Relaxed structures from a DFT study of the aqueous cleavage of the Si-C bond of Si(OH)3-CH2CH2SiH3 (a cluster model of SiC or SiCO) by water; 3 further explicit waters

They can include metastable forms and fragments. Learned potentials proposed many of the starting structures.

The reactants' complex (2 C, 18 H, 7 O and 2 Si atoms, singlet), relaxed in B3LYP-D4 in a continuum of water:
29
pbc="F F F"
O 1.034 0.741 -0.679
Si -0.102 -0.394 -0.342
O -1.544 0.264 0.076
O 0.371 -1.272 1.001
C -0.32 -1.482 -1.823
C -0.759 -0.737 -3.106
Si -0.969 -1.867 -4.589
O 1.235 2.682 1.187
O 0.135 -0.038 3.451
O 2.474 1.43 3.343
O -1.288 1.944 2.213
H 1.166 1.473 -0.016
H -1.563 0.907 0.828
H 1.25 -1.683 0.977
H -1.053 -2.265 -1.559
H 0.634 -2.013 -1.993
H -0.024 0.042 -3.373
H -1.714 -0.209 -2.941
H 0.308 -2.565 -4.9
H -1.389 -1.106 -5.797
H -1.999 -2.907 -4.315
H 3.207 0.843 3.102
H 1.774 2.292 1.916
H -0.147 -0.63 4.165
H 0.187 -0.593 2.636
H 0.319 2.641 1.535
H 1.703 0.832 3.481
H -0.906 1.289 2.845
H -2.019 2.381 2.675

The products' complex (2 C, 18 H, 7 O and 2 Si atoms, singlet), relaxed in B3LYP-D4 in a continuum of water:
29
pbc="F F F"
O -0.844 -0.64 -1.332
Si -1.742 0.599 -0.776
O -1.974 1.692 -1.969
O -1.087 1.354 0.508
C 2.617 1.508 0.941
C 2.46 0.453 -0.164
Si 2.228 1.17 -1.881
O -0.48 -2.424 0.689
O -3.188 -2.577 0.79
O -3.225 -0.034 -0.415
O -0.127 -0.297 2.404
H -0.595 -1.344 -0.682
H -1.218 2.23 -2.248
H -0.71 0.793 1.241
H 1.73 2.159 1.004
H 3.49 2.157 0.762
H 3.347 -0.205 -0.197
H 1.6 -0.202 0.047
H 1.037 2.059 -1.947
H 2.066 0.1 -2.9
H 3.409 1.992 -2.268
H 0.01 -3.259 0.648
H -0.137 -1.138 1.89
H -3.603 -3.228 0.205
H -1.44 -2.659 0.772
H -3.31 -1.713 0.337
H -3.872 0.536 0.029
H 0.809 -0.121 2.585
H 2.753 1.038 1.929

An intermediate (2 C, 18 H, 7 O and 2 Si atoms, singlet), relaxed in B3LYP-D4 in a continuum of water:
29
pbc="F F F"
O 0.641 0.759 -0.947
Si 1.637 0.262 0.137
O 2.505 1.268 1.037
O 2.398 -1.146 0.036
C -1.791 -2.269 0.452
C -2.058 -0.766 0.624
Si -0.921 0.078 1.825
O 1.395 -2.879 -1.659
O 1.61 3.732 1.157
O -0.317 -1.039 -2.699
O -0.198 3.306 -0.833
H -1.122 3.301 -0.54
H 2.189 2.224 1.124
H 2.028 -1.851 -0.588
H -0.78 -2.454 0.057
H -1.881 -2.81 1.407
H -3.085 -0.59 0.995
H -1.983 -0.237 -0.34
H -0.963 1.554 1.824
H 0.53 -0.274 1.438
H -0.965 -0.466 3.202
H -2.509 -2.715 -0.254
H 0.725 -2.309 -2.12
H 1.163 3.911 1.999
H 0.885 3.694 0.477
H 0.011 -0.318 -2.094
H -0.077 -0.751 -3.592
H 0.879 -3.564 -1.206
H 0.054 2.345 -0.916
